Relaxed structures from a DFT study of CoCp2 adsorbed on bare Co(0001)

They can include metastable forms and reference structures, such as a clean host or a free molecule. Learned potentials proposed many of the starting structures, and made any amorphous part.

A slab (C10Co65H10, net moment 117.7 μB), relaxed in r2SCAN+rVV10 with the first 32 atoms held:
85
Lattice="9.8533 0 0 -4.9267 8.5332 0 0 0 27" pbc="T T F"
Co 0 1.422 5
Co 2.463 1.422 5
Co 4.927 1.422 5
Co 7.39 1.422 5
Co -1.232 3.555 5
Co 1.232 3.555 5
Co 3.695 3.555 5
Co 6.158 3.555 5
Co -2.463 5.689 5
Co 0 5.689 5
Co 2.463 5.689 5
Co 4.927 5.689 5
Co -3.695 7.822 5
Co -1.232 7.822 5
Co 1.232 7.822 5
Co 3.695 7.822 5
Co 1.232 0.711 7.001
Co 3.695 0.711 7.001
Co 6.158 0.711 7.001
Co 8.622 0.711 7.001
Co 0 2.844 7.001
Co 2.463 2.844 7.001
Co 4.927 2.844 7.001
Co 7.39 2.844 7.001
Co -1.232 4.978 7.001
Co 1.232 4.978 7.001
Co 3.695 4.978 7.001
Co 6.158 4.978 7.001
Co -2.463 7.111 7.001
Co 0 7.111 7.001
Co 2.463 7.111 7.001
Co 4.927 7.111 7.001
Co 7.352 1.445 9.048
Co 3.65 3.573 9.039
Co 6.126 3.577 9.043
Co 4.885 5.704 9.032
Co 3.668 7.845 9.03
Co 1.215 7.861 9.004
Co 4.873 1.425 9.074
Co -0.008 1.454 9.076
Co 2.445 1.454 9.096
Co -1.256 3.549 9.057
Co 1.177 3.594 9.119
Co -2.505 5.737 9.054
Co -0.029 5.691 9.059
Co 2.397 5.702 9.087
Co -3.717 7.839 9.089
Co -1.296 7.842 9.098
Co -1.32 4.967 10.931
Co 3.684 5.007 10.942
Co 0.056 7.154 10.901
Co 1.216 0.694 10.995
Co 6.132 0.74 10.967
Co 8.595 0.729 10.95
Co 7.343 2.849 10.975
Co 2.435 2.899 10.999
Co 4.889 2.861 10.952
Co 6.118 4.982 10.968
Co 2.446 7.145 10.964
Co 4.86 7.106 10.951
Co 3.691 0.698 11.123
Co -0.054 2.865 11.112
Co 1.195 5.041 11.211
Co -2.482 7.084 11.217
H 1.234 0.755 12.846
Co -0.644 6.139 12.795
C 2.123 0.087 12.915
H 2.337 2.852 12.87
C 1.429 3.497 12.89
H 3.77 1.56 13.444
H -0.191 1.985 13.41
C 0.173 3.002 13.431
C 1.596 4.84 13.421
C -3.016 7.289 13.437
C 3.38 0.552 13.469
H 2.553 5.337 13.496
H 5.877 6.79 13.458
C -0.392 4.005 14.226
C 0.483 5.123 14.271
C -1.928 6.973 14.3
C -1.022 8.065 14.279
H -1.323 3.904 14.766
H -0.109 8.148 14.852
H 0.483 5.886 15.038
H -1.933 6.165 15.018

A slab (C10Co65H10, net moment 115.8 μB), relaxed in r2SCAN+rVV10 with the first 32 atoms held:
85
Lattice="9.8533 0 0 -4.9267 8.5332 0 0 0 27" pbc="T T F"
Co 0 1.422 5
Co 2.463 1.422 5
Co 4.927 1.422 5
Co 7.39 1.422 5
Co -1.232 3.555 5
Co 1.232 3.555 5
Co 3.695 3.555 5
Co 6.158 3.555 5
Co -2.463 5.689 5
Co 0 5.689 5
Co 2.463 5.689 5
Co 4.927 5.689 5
Co -3.695 7.822 5
Co -1.232 7.822 5
Co 1.232 7.822 5
Co 3.695 7.822 5
Co 1.232 0.711 7.001
Co 3.695 0.711 7.001
Co 6.158 0.711 7.001
Co 8.622 0.711 7.001
Co 0 2.844 7.001
Co 2.463 2.844 7.001
Co 4.927 2.844 7.001
Co 7.39 2.844 7.001
Co -1.232 4.978 7.001
Co 1.232 4.978 7.001
Co 3.695 4.978 7.001
Co 6.158 4.978 7.001
Co -2.463 7.111 7.001
Co 0 7.111 7.001
Co 2.463 7.111 7.001
Co 4.927 7.111 7.001
Co -0.041 1.443 9.047
Co -1.278 3.581 9.047
Co 6.117 3.582 9.048
Co 4.881 1.443 9.051
Co 7.347 1.449 9.062
Co 2.422 1.459 9.071
Co 1.194 3.584 9.09
Co 3.649 3.585 9.092
Co -2.506 5.72 9.053
Co -0.025 5.705 9.07
Co 2.421 5.709 9.102
Co 4.869 5.707 9.07
Co -3.735 7.847 9.06
Co -1.277 7.846 9.059
Co 1.189 7.848 9.053
Co 3.652 7.847 9.052
Co 1.195 0.73 10.987
Co 3.659 0.73 10.986
Co 6.12 0.735 10.985
Co 8.589 0.735 10.983
Co -0.073 2.84 10.956
Co 4.927 2.842 10.958
Co 7.355 2.867 10.988
Co -1.276 5 10.966
Co 6.129 5 10.967
Co -2.501 7.135 10.996
Co -0.043 7.135 10.971
Co 4.896 7.136 10.973
Co 2.427 7.176 10.979
Co 2.429 2.859 11.052
Co 1.187 5 11.073
Co 3.666 5.003 11.069
C 2.416 4.198 12.786
H 2.43 3.082 12.922
H 0.238 4.525 13.419
H 4.585 4.579 13.421
C 1.247 4.909 13.382
C 3.566 4.937 13.384
C 1.679 6.154 13.944
C 3.101 6.172 13.947
H 1.029 6.94 14.298
H 3.73 6.974 14.302
Co 2.411 4.645 15.049
H 3.06 1.938 15.466
H 0.529 2.744 15.888
C 2.755 2.836 15.983
C 1.421 3.264 16.205
H 4.699 3.847 16.437
C 3.621 3.852 16.491
C 1.458 4.524 16.886
C 2.818 4.878 17.076
H 0.6 5.11 17.175
H 3.183 5.785 17.531

A slab (C10Co65H10, net moment 114.9 μB), relaxed in r2SCAN+rVV10 with the first 32 atoms held:
85
Lattice="9.8533 0 0 -4.9267 8.5332 0 0 0 27" pbc="T T F"
Co 0 1.422 5
Co 2.463 1.422 5
Co 4.927 1.422 5
Co 7.39 1.422 5
Co -1.232 3.555 5
Co 1.232 3.555 5
Co 3.695 3.555 5
Co 6.158 3.555 5
Co -2.463 5.689 5
Co 0 5.689 5
Co 2.463 5.689 5
Co 4.927 5.689 5
Co -3.695 7.822 5
Co -1.232 7.822 5
Co 1.232 7.822 5
Co 3.695 7.822 5
Co 1.232 0.711 7.001
Co 3.695 0.711 7.001
Co 6.158 0.711 7.001
Co 8.622 0.711 7.001
Co 0 2.844 7.001
Co 2.463 2.844 7.001
Co 4.927 2.844 7.001
Co 7.39 2.844 7.001
Co -1.232 4.978 7.001
Co 1.232 4.978 7.001
Co 3.695 4.978 7.001
Co 6.158 4.978 7.001
Co -2.463 7.111 7.001
Co 0 7.111 7.001
Co 2.463 7.111 7.001
Co 4.927 7.111 7.001
Co -0.042 1.446 9.054
Co 2.417 1.446 9.052
Co 7.348 1.449 9.052
Co 4.883 1.452 9.051
Co -1.278 3.589 9.064
Co 1.186 3.598 9.074
Co 3.654 3.579 9.052
Co 6.112 3.58 9.06
Co -2.501 5.708 9.065
Co -0.042 5.715 9.112
Co 2.407 5.71 9.085
Co 4.883 5.715 9.054
Co -3.74 7.849 9.056
Co -1.263 7.838 9.071
Co 1.18 7.84 9.082
Co 3.648 7.846 9.057
Co 1.199 0.736 10.996
Co 3.656 0.737 10.968
Co 6.121 0.742 10.968
Co 8.583 0.738 10.986
Co -0.04 2.836 10.962
Co 2.43 2.861 10.969
Co 4.891 2.866 10.986
Co 7.354 2.865 10.984
Co -1.282 4.992 11.036
Co 3.664 4.995 10.968
Co 6.122 4.999 10.983
Co -2.526 7.146 10.963
Co 2.451 7.148 10.99
Co 4.893 7.129 10.987
Co 1.202 4.986 11.092
Co -0.041 7.148 11.08
C -0.103 5.658 12.956
H -1.067 5.132 13.056
C 1.129 5.006 13.433
C 0.02 7.042 13.45
H 1.296 3.94 13.475
H -0.78 7.767 13.482
C 2.05 6.014 13.87
C 1.37 7.266 13.875
H 3.08 5.846 14.144
H 1.79 8.22 14.154
Co 0.466 5.962 15.123
H -2.057 4.922 15.829
C -1.124 5.267 16.248
H 0.135 3.423 16.276
C 0.035 4.478 16.482
H -1.46 7.464 16.496
C -0.804 6.613 16.597
C 1.058 5.327 17.011
C 0.536 6.644 17.09
H 2.059 5.023 17.272
H 1.069 7.522 17.419

A slab (C10Co65H10, net moment 115.8 μB), relaxed in r2SCAN+rVV10 with the first 32 atoms held:
85
Lattice="9.8533 0 0 -4.9267 8.5332 0 0 0 27" pbc="T T F"
Co 0 1.422 5
Co 2.463 1.422 5
Co 4.927 1.422 5
Co 7.39 1.422 5
Co -1.232 3.555 5
Co 1.232 3.555 5
Co 3.695 3.555 5
Co 6.158 3.555 5
Co -2.463 5.689 5
Co 0 5.689 5
Co 2.463 5.689 5
Co 4.927 5.689 5
Co -3.695 7.822 5
Co -1.232 7.822 5
Co 1.232 7.822 5
Co 3.695 7.822 5
Co 1.232 0.711 7.001
Co 3.695 0.711 7.001
Co 6.158 0.711 7.001
Co 8.622 0.711 7.001
Co 0 2.844 7.001
Co 2.463 2.844 7.001
Co 4.927 2.844 7.001
Co 7.39 2.844 7.001
Co -1.232 4.978 7.001
Co 1.232 4.978 7.001
Co 3.695 4.978 7.001
Co 6.158 4.978 7.001
Co -2.463 7.111 7.001
Co 0 7.111 7.001
Co 2.463 7.111 7.001
Co 4.927 7.111 7.001
Co -0.03 1.439 9.067
Co 2.423 1.444 9.113
Co 4.873 1.438 9.069
Co 7.348 1.449 9.051
Co -1.275 3.58 9.053
Co 1.199 3.578 9.065
Co 3.643 3.578 9.064
Co 6.118 3.58 9.052
Co -2.505 5.715 9.054
Co -0.043 5.712 9.055
Co 2.421 5.715 9.062
Co 4.885 5.711 9.054
Co 1.193 7.843 9.055
Co 3.649 7.843 9.053
Co -3.736 7.858 9.079
Co -1.273 7.859 9.083
Co 6.132 0.73 10.966
Co 8.579 0.73 10.966
Co -0.064 2.882 10.955
Co 2.427 2.88 11.047
Co 4.92 2.882 10.956
Co 7.353 2.86 10.993
Co -1.264 4.996 10.986
Co 1.197 5.002 10.983
Co 3.66 5.002 10.985
Co 6.118 4.996 10.986
Co -2.499 7.097 10.978
Co -0.025 7.125 10.972
Co 2.429 7.128 10.988
Co 4.881 7.124 10.972
Co 1.183 0.727 11.074
Co 3.672 0.73 11.082
C 2.435 1.53 12.809
H 2.423 2.638 12.958
C 1.286 0.782 13.394
C 3.6 0.805 13.394
H 0.267 1.139 13.438
H 4.611 1.184 13.439
C -3.181 8.057 13.911
C -1.759 8.072 13.909
H -3.813 7.244 14.235
H -1.109 7.272 14.232
Co 2.439 0.997 15.073
H 1.905 3.709 15.601
H 4.385 2.763 16.04
C 2.155 2.774 16.079
C 3.463 2.272 16.312
H 0.157 1.836 16.442
C 1.232 1.778 16.521
C 3.351 0.989 16.935
C 1.972 0.689 17.074
H 4.174 0.351 17.219
H -3.372 8.314 17.478

A slab (C10Co65H10, net moment 115.5 μB), relaxed in r2SCAN+rVV10 with the first 32 atoms held:
85
Lattice="9.8533 0 0 -4.9267 8.5332 0 0 0 27" pbc="T T F"
Co 0 1.422 5
Co 2.463 1.422 5
Co 4.927 1.422 5
Co 7.39 1.422 5
Co -1.232 3.555 5
Co 1.232 3.555 5
Co 3.695 3.555 5
Co 6.158 3.555 5
Co -2.463 5.689 5
Co 0 5.689 5
Co 2.463 5.689 5
Co 4.927 5.689 5
Co -3.695 7.822 5
Co -1.232 7.822 5
Co 1.232 7.822 5
Co 3.695 7.822 5
Co 1.232 0.711 7.001
Co 3.695 0.711 7.001
Co 6.158 0.711 7.001
Co 8.622 0.711 7.001
Co 0 2.844 7.001
Co 2.463 2.844 7.001
Co 4.927 2.844 7.001
Co 7.39 2.844 7.001
Co -1.232 4.978 7.001
Co 1.232 4.978 7.001
Co 3.695 4.978 7.001
Co 6.158 4.978 7.001
Co -2.463 7.111 7.001
Co 0 7.111 7.001
Co 2.463 7.111 7.001
Co 4.927 7.111 7.001
Co 4.894 1.436 9.047
Co -1.265 3.582 9.041
Co 1.196 3.58 9.042
Co 3.658 3.576 9.046
Co 6.125 3.577 9.045
Co -0.034 1.437 9.058
Co 2.428 1.43 9.054
Co 7.359 1.43 9.054
Co -2.503 5.724 9.066
Co -0.033 5.735 9.085
Co 2.437 5.725 9.062
Co 4.894 5.715 9.058
Co -3.71 7.833 9.065
Co -1.252 7.817 9.133
Co 1.187 7.817 9.131
Co 3.648 7.834 9.068
Co -1.267 4.973 10.945
Co 1.213 4.971 10.941
Co 1.21 0.753 10.995
Co 3.678 0.761 10.977
Co 6.115 0.763 10.977
Co 8.587 0.754 10.998
Co -0.029 2.858 10.967
Co 2.433 2.86 10.966
Co 4.897 2.873 10.975
Co 7.362 2.86 10.964
Co 3.678 4.984 10.958
Co 6.116 4.982 10.961
Co 4.896 7.133 11.029
Co -2.476 7.107 11.142
Co 2.416 7.117 11.137
Co -0.028 7.104 11.29
H 3.704 7.849 12.004
H -3.75 7.851 11.995
C -1.693 6.992 12.933
C 1.565 7.09 12.914
H 6.343 0.721 13.53
H -1.529 4.803 13.454
H 1.572 4.904 13.47
H 3.234 0.615 13.579
C -1.617 5.827 13.8
C 1.588 5.937 13.801
C 1.506 8.216 13.832
C -1.697 8.104 13.87
Co -0.051 7.013 14.244
C -1.668 6.213 15.169
C 1.632 6.348 15.162
C -1.718 7.635 15.213
C 1.578 7.771 15.182
H -1.633 5.547 16.019
H 1.655 5.698 16.024
H -1.725 8.247 16.103
H 1.549 8.398 16.061

A slab (C10Co65H10, net moment 115.3 μB), relaxed in r2SCAN+rVV10 with the first 32 atoms held:
85
Lattice="9.8533 0 0 -4.9267 8.5332 0 0 0 27" pbc="T T F"
Co 0 1.422 5
Co 2.463 1.422 5
Co 4.927 1.422 5
Co 7.39 1.422 5
Co -1.232 3.555 5
Co 1.232 3.555 5
Co 3.695 3.555 5
Co 6.158 3.555 5
Co -2.463 5.689 5
Co 0 5.689 5
Co 2.463 5.689 5
Co 4.927 5.689 5
Co -3.695 7.822 5
Co -1.232 7.822 5
Co 1.232 7.822 5
Co 3.695 7.822 5
Co 1.232 0.711 7.001
Co 3.695 0.711 7.001
Co 6.158 0.711 7.001
Co 8.622 0.711 7.001
Co 0 2.844 7.001
Co 2.463 2.844 7.001
Co 4.927 2.844 7.001
Co 7.39 2.844 7.001
Co -1.232 4.978 7.001
Co 1.232 4.978 7.001
Co 3.695 4.978 7.001
Co 6.158 4.978 7.001
Co -2.463 7.111 7.001
Co 0 7.111 7.001
Co 2.463 7.111 7.001
Co 4.927 7.111 7.001
Co 4.889 1.445 9.04
Co 3.659 3.581 9.042
Co 6.129 3.584 9.048
Co -0.034 5.715 9.049
Co 2.428 5.714 9.047
Co 3.671 7.851 9.043
Co -0.016 1.445 9.126
Co 2.404 1.432 9.073
Co 7.363 1.447 9.054
Co -1.252 3.578 9.063
Co 1.18 3.577 9.054
Co -2.497 5.73 9.074
Co 4.898 5.72 9.059
Co -1.277 7.833 9.068
Co 1.195 7.843 9.055
Co -3.716 7.858 9.139
Co 3.693 0.752 10.941
Co 2.443 2.879 10.937
Co 1.213 4.997 10.95
Co 6.114 0.733 10.963
Co 8.556 0.726 11.006
Co 4.904 2.871 10.976
Co 7.36 2.874 10.961
Co -1.269 4.991 10.993
Co 3.665 4.985 10.97
Co 6.127 4.995 10.974
Co -0.009 7.126 10.983
Co 2.414 7.122 10.998
Co 4.873 7.099 11.017
Co -0.032 2.859 11.091
Co 1.237 0.738 11.216
Co -2.508 7.166 11.17
H -1.222 6.396 11.988
H 3.612 7.81 12.003
C -3 8.082 12.903
C 0.145 2.462 12.962
H 3.728 0.823 13.386
H 8.218 1.215 13.548
H 2.062 3.5 13.524
H 5.012 6.983 13.601
C 2.895 0.23 13.75
C -0.765 1.78 13.861
C 1.171 2.978 13.852
C -3.941 7.524 13.862
Co 1.076 0.987 14.203
C 2.603 0.02 15.125
C -0.376 1.972 15.217
C 0.833 2.724 15.211
C -3.515 7.778 15.194
H 3.157 0.418 15.962
H -0.885 1.584 16.087
H 1.41 3.013 16.077
H -4.029 7.476 16.095

A slab (C10Co65H10, net moment 115.1 μB), relaxed in r2SCAN+rVV10 with the first 32 atoms held:
85
Lattice="9.8533 0 0 -4.9267 8.5332 0 0 0 27" pbc="T T F"
Co 0 1.422 5
Co 2.463 1.422 5
Co 4.927 1.422 5
Co 7.39 1.422 5
Co -1.232 3.555 5
Co 1.232 3.555 5
Co 3.695 3.555 5
Co 6.158 3.555 5
Co -2.463 5.689 5
Co 0 5.689 5
Co 2.463 5.689 5
Co 4.927 5.689 5
Co -3.695 7.822 5
Co -1.232 7.822 5
Co 1.232 7.822 5
Co 3.695 7.822 5
Co 1.232 0.711 7.001
Co 3.695 0.711 7.001
Co 6.158 0.711 7.001
Co 8.622 0.711 7.001
Co 0 2.844 7.001
Co 2.463 2.844 7.001
Co 4.927 2.844 7.001
Co 7.39 2.844 7.001
Co -1.232 4.978 7.001
Co 1.232 4.978 7.001
Co 3.695 4.978 7.001
Co 6.158 4.978 7.001
Co -2.463 7.111 7.001
Co 0 7.111 7.001
Co 2.463 7.111 7.001
Co 4.927 7.111 7.001
Co 4.892 1.437 9.048
Co 7.367 1.44 9.046
Co 1.202 7.834 9.043
Co -0.03 1.442 9.062
Co 2.422 1.434 9.058
Co -1.263 3.598 9.073
Co 1.211 3.581 9.064
Co 3.657 3.566 9.054
Co 6.114 3.581 9.055
Co -2.483 5.686 9.109
Co -0.043 5.686 9.114
Co 2.417 5.701 9.05
Co 4.91 5.706 9.061
Co -3.728 7.838 9.065
Co -1.263 7.842 9.05
Co 3.662 7.836 9.061
Co 7.357 2.83 10.938
Co -0.04 2.856 10.934
Co 3.673 5.003 10.947
Co 3.669 0.734 11.013
Co 6.132 0.731 10.956
Co 8.596 0.726 11.021
Co 2.444 2.861 11.004
Co 4.909 2.866 10.961
Co -2.477 7.136 10.956
Co 2.433 7.115 10.962
Co 4.891 7.127 11.006
Co -0.023 7.166 10.958
Co 1.204 0.728 11.059
Co 1.196 4.978 11.08
Co 6.141 4.999 11.083
Co -1.256 4.984 11.254
H 9.808 0.026 12.029
H 2.458 1.433 12.051
C 0.454 5.002 12.879
C -2.96 5.135 12.875
H -2.748 7.319 13.417
H 0.234 2.832 13.461
H 6.907 2.972 13.507
H 0.451 7.18 13.469
C -2.832 6.29 13.75
C 0.32 3.866 13.778
C 6.918 4.014 13.803
C 0.433 6.142 13.784
Co -1.254 5.083 14.153
C 0.338 4.29 15.135
C 6.936 4.473 15.149
C 0.407 5.711 15.139
C -2.848 5.894 15.116
H 0.265 3.651 16.003
H 6.944 3.853 16.034
H 0.398 6.349 16.01
H -2.777 6.552 15.97

The free adsorbate (C10CoH10, net moment 3 μB), relaxed in r2SCAN+rVV10:
21
C10CoH10
Co 0 0 0.012
C 0.292 -2.031 -0.705
C 0.303 -2.017 0.72
C 1.456 -1.295 1.137
C 2.152 -0.872 -0.02
C 1.437 -1.32 -1.155
H -0.44 -2.517 -1.33
H -0.414 -2.497 1.367
H 1.745 -1.099 2.159
H 3.051 -0.274 -0.034
H 1.704 -1.138 -2.185
C -2.151 0.872 -0.056
C -1.493 1.275 1.13
C -0.328 2.004 0.763
C -0.27 2.043 -0.66
C -1.399 1.339 -1.16
H -3.048 0.274 -0.109
H -1.812 1.059 2.138
H 0.369 2.472 1.442
H 0.48 2.543 -1.253
H -1.634 1.177 -2.201

A slab (C10Co65H10, net moment 103.8 μB), relaxed in rev-vdW-DF2 with the first 32 atoms held:
85
Lattice="9.8918 0 0 -4.9459 8.5665 0 0 0 27.1053" pbc="T T F"
Co 0 1.428 5.019
Co 2.473 1.428 5.019
Co 4.946 1.428 5.019
Co 7.419 1.428 5.019
Co -1.237 3.569 5.019
Co 1.237 3.569 5.019
Co 3.709 3.569 5.019
Co 6.182 3.569 5.019
Co -2.473 5.711 5.019
Co 0 5.711 5.019
Co 2.473 5.711 5.019
Co 4.946 5.711 5.019
Co -3.709 7.853 5.019
Co -1.237 7.853 5.019
Co 1.237 7.853 5.019
Co 3.709 7.853 5.019
Co 1.237 0.714 7.028
Co 3.709 0.714 7.028
Co 6.182 0.714 7.028
Co 8.656 0.714 7.028
Co 0 2.855 7.028
Co 2.473 2.855 7.028
Co 4.946 2.855 7.028
Co 7.419 2.855 7.028
Co -1.237 4.997 7.028
Co 1.237 4.997 7.028
Co 3.709 4.997 7.028
Co 6.182 4.997 7.028
Co -2.473 7.139 7.028
Co 0 7.139 7.028
Co 2.473 7.139 7.028
Co 4.946 7.139 7.028
Co -1.218 3.549 9.047
Co 3.711 3.559 9.047
Co 4.949 5.703 9.043
Co 1.26 7.859 9.014
Co 0.018 1.438 9.076
Co 2.496 1.431 9.076
Co 4.94 1.405 9.064
Co 7.428 1.427 9.058
Co 1.225 3.58 9.103
Co 6.189 3.563 9.052
Co -2.471 5.727 9.066
Co 0.016 5.706 9.085
Co 2.459 5.699 9.078
Co -3.691 7.843 9.075
Co -1.259 7.85 9.087
Co 3.721 7.848 9.051
Co 1.253 0.679 10.981
Co 6.21 0.725 10.993
Co 8.656 0.701 10.983
Co 4.95 2.845 10.982
Co 7.409 2.846 10.994
Co 2.485 2.884 11.008
Co -1.294 4.957 10.96
Co 3.735 5.006 10.963
Co 6.164 4.973 10.995
Co 2.483 7.147 10.99
Co 4.919 7.118 10.975
Co 0.059 7.21 10.959
Co 3.759 0.691 11.109
Co -0.025 2.852 11.103
Co 1.243 5.008 11.165
Co -2.49 7.067 11.195
C 2.245 0.016 12.787
C 1.433 3.505 12.79
Co -0.417 6.011 12.797
H 1.402 0.747 12.863
H 2.397 2.917 12.879
C 3.607 0.395 13.189
H -0.065 1.853 13.34
C 0.206 2.909 13.343
C -2.949 7.232 13.269
C 1.49 4.874 13.375
H 3.888 1.41 13.481
H 2.434 5.41 13.49
H 5.937 6.847 13.451
C -0.8 7.833 13.933
C -1.805 6.823 14.06
C -0.386 3.822 14.232
C 0.421 4.991 14.338
H 0.086 7.928 14.562
H -1.287 3.619 14.81
H -1.889 6.101 14.873
H 0.426 5.664 15.197

A slab (C10Co65H10, net moment 107.8 μB), relaxed in vdW-DF2 with the first 32 atoms held:
85
Lattice="10.2031 0 0 -5.1016 8.8362 0 0 0 27.9585" pbc="T T F"
Co 0 1.472 5.178
Co 2.55 1.472 5.178
Co 5.102 1.472 5.178
Co 7.652 1.472 5.178
Co -1.276 3.681 5.178
Co 1.276 3.681 5.178
Co 3.826 3.681 5.178
Co 6.377 3.681 5.178
Co -2.55 5.891 5.178
Co 0 5.891 5.178
Co 2.55 5.891 5.178
Co 5.102 5.891 5.178
Co -3.826 8.1 5.178
Co -1.276 8.1 5.178
Co 1.276 8.1 5.178
Co 3.826 8.1 5.178
Co 1.276 0.736 7.249
Co 3.826 0.736 7.249
Co 6.377 0.736 7.249
Co 8.928 0.736 7.249
Co 0 2.945 7.249
Co 2.55 2.945 7.249
Co 5.102 2.945 7.249
Co 7.652 2.945 7.249
Co -1.276 5.155 7.249
Co 1.276 5.155 7.249
Co 3.826 5.155 7.249
Co 6.377 5.155 7.249
Co -2.55 7.363 7.249
Co 0 7.363 7.249
Co 2.55 7.363 7.249
Co 5.102 7.363 7.249
Co 7.668 1.47 9.349
Co -1.254 3.662 9.331
Co 3.833 3.672 9.339
Co 6.393 3.677 9.337
Co 5.112 5.883 9.325
Co 1.299 8.105 9.306
Co 3.844 8.096 9.334
Co 0.027 1.47 9.365
Co 2.569 1.478 9.365
Co 5.108 1.459 9.354
Co 1.273 3.7 9.392
Co -2.536 5.913 9.358
Co 0.02 5.879 9.39
Co 2.534 5.879 9.372
Co -3.797 8.094 9.372
Co -1.283 8.087 9.39
Co 1.301 0.704 11.349
Co 6.398 0.747 11.339
Co 8.93 0.726 11.335
Co 5.118 2.948 11.33
Co 7.641 2.929 11.341
Co 2.557 2.974 11.338
Co -1.334 5.093 11.337
Co 6.365 5.138 11.326
Co 3.856 5.168 11.306
Co 5.09 7.345 11.309
Co 0.073 7.415 11.34
Co 2.573 7.38 11.327
Co 3.855 0.745 11.384
Co -0.017 2.931 11.381
Co 1.287 5.176 11.547
Co -2.535 7.316 11.551
Co -0.631 6.261 13.209
H 1.269 0.743 13.492
H 2.539 2.98 13.493
C 2.102 0.103 13.764
C 1.707 3.62 13.769
H 2.771 5.565 14.041
H 6.14 6.994 14.033
C 1.855 4.997 14.1
C -3.145 7.56 14.087
H 3.765 1.55 14.237
H 0.047 2.17 14.243
C 3.371 0.548 14.267
C 0.44 3.172 14.276
C 0.677 5.404 14.813
C -1.965 7.15 14.796
C -0.176 4.253 14.92
C -1.112 8.3 14.906
H -1.121 4.206 15.44
H -1.934 6.284 15.44
H -0.166 8.346 15.424
H 0.647 6.268 15.46

The free adsorbate (C10CoH10, net moment 1 μB), relaxed in rev-vdW-DF2:
21
C10CoH10
Co -0.001 0.001 0
C -1.632 -0.224 -1.349
C -1.96 -0.625 -0.017
C -1.134 -1.748 0.348
C -0.219 -1.958 -0.706
C -0.505 -0.992 -1.744
H -2.088 0.589 -1.907
H -2.748 -0.197 0.599
H -1.168 -2.285 1.292
H 0.576 -2.698 -0.733
H 0.034 -0.9 -2.684
C 0.174 1.556 1.335
C 1.063 0.503 1.755
C 1.959 0.259 0.692
C 1.651 1.188 -0.373
C 0.602 2.041 0.061
H -0.648 1.958 1.923
H 1.006 -0.045 2.691
H 2.731 -0.506 0.661
H 2.167 1.244 -1.329
H 0.139 2.839 -0.513

The free adsorbate (C10CoH10, net moment 1 μB), relaxed in vdW-DF2:
21
C10CoH10
Co -0.003 0.004 -0.003
C -1.683 -0.277 -1.384
C -2.017 -0.679 -0.049
C -1.19 -1.805 0.316
C -0.274 -2.017 -0.74
C -0.562 -1.052 -1.784
H -2.139 0.526 -1.94
H -2.805 -0.259 0.556
H -1.228 -2.34 1.25
H 0.51 -2.757 -0.769
H -0.034 -0.969 -2.721
C 0.226 1.612 1.373
C 1.118 0.556 1.791
C 2.016 0.313 0.726
C 1.711 1.251 -0.339
C 0.655 2.096 0.094
H -0.583 2.016 1.96
H 1.065 0.015 2.721
H 2.787 -0.439 0.698
H 2.231 1.314 -1.282
H 0.198 2.892 -0.472

A slab (C10Co65H10, net moment 102.8 μB), relaxed in rev-vdW-DF2 with the first 32 atoms held:
85
Lattice="9.8918 0 0 -4.9459 8.5665 0 0 0 27.1053" pbc="T T F"
Co 0 1.428 5.019
Co 2.473 1.428 5.019
Co 4.946 1.428 5.019
Co 7.419 1.428 5.019
Co -1.237 3.569 5.019
Co 1.237 3.569 5.019
Co 3.709 3.569 5.019
Co 6.182 3.569 5.019
Co -2.473 5.711 5.019
Co 0 5.711 5.019
Co 2.473 5.711 5.019
Co 4.946 5.711 5.019
Co -3.709 7.853 5.019
Co -1.237 7.853 5.019
Co 1.237 7.853 5.019
Co 3.709 7.853 5.019
Co 1.237 0.714 7.028
Co 3.709 0.714 7.028
Co 6.182 0.714 7.028
Co 8.656 0.714 7.028
Co 0 2.855 7.028
Co 2.473 2.855 7.028
Co 4.946 2.855 7.028
Co 7.419 2.855 7.028
Co -1.237 4.997 7.028
Co 1.237 4.997 7.028
Co 3.709 4.997 7.028
Co 6.182 4.997 7.028
Co -2.473 7.139 7.028
Co 0 7.139 7.028
Co 2.473 7.139 7.028
Co 4.946 7.139 7.028
Co 1.244 7.845 9.047
Co -1.231 7.855 9.048
Co 0.003 1.419 9.063
Co 2.471 1.423 9.068
Co 4.951 1.423 9.058
Co 7.426 1.421 9.056
Co -1.232 3.589 9.079
Co 1.247 3.579 9.059
Co 3.711 3.566 9.056
Co 6.181 3.576 9.058
Co -2.458 5.687 9.104
Co -0.007 5.686 9.105
Co 2.468 5.702 9.057
Co 4.959 5.705 9.063
Co 3.713 7.846 9.069
Co -3.713 7.85 9.06
Co 3.715 0.721 11.028
Co 6.179 0.708 10.99
Co 8.648 0.706 11.03
Co -0.003 2.842 10.955
Co 7.416 2.823 10.963
Co 2.483 2.853 11.018
Co 4.949 2.856 10.989
Co 3.709 4.995 10.983
Co 2.467 7.132 10.988
Co 4.939 7.13 11.016
Co -2.459 7.15 10.964
Co -0.007 7.169 10.968
Co 1.242 0.714 11.064
Co 1.229 4.991 11.074
Co 6.193 4.996 11.079
Co -1.235 5 11.289
H 2.482 1.424 12.044
H 4.941 8.561 12.024
C 0.513 4.993 12.864
C 6.958 5.004 12.855
H 7.067 2.814 13.441
H 0.392 2.805 13.456
H -2.818 7.192 13.454
H 0.403 7.182 13.452
C 0.424 3.85 13.771
C 7.036 3.858 13.761
C -2.851 6.145 13.766
C 0.429 6.137 13.771
Co -1.215 4.997 14.144
C 0.418 4.28 15.133
C 7.036 4.284 15.123
C -2.852 5.712 15.126
C 0.42 5.708 15.133
H 0.381 3.634 16.008
H 7.066 3.637 15.997
H -2.818 6.355 16.003
H 0.385 6.353 16.008
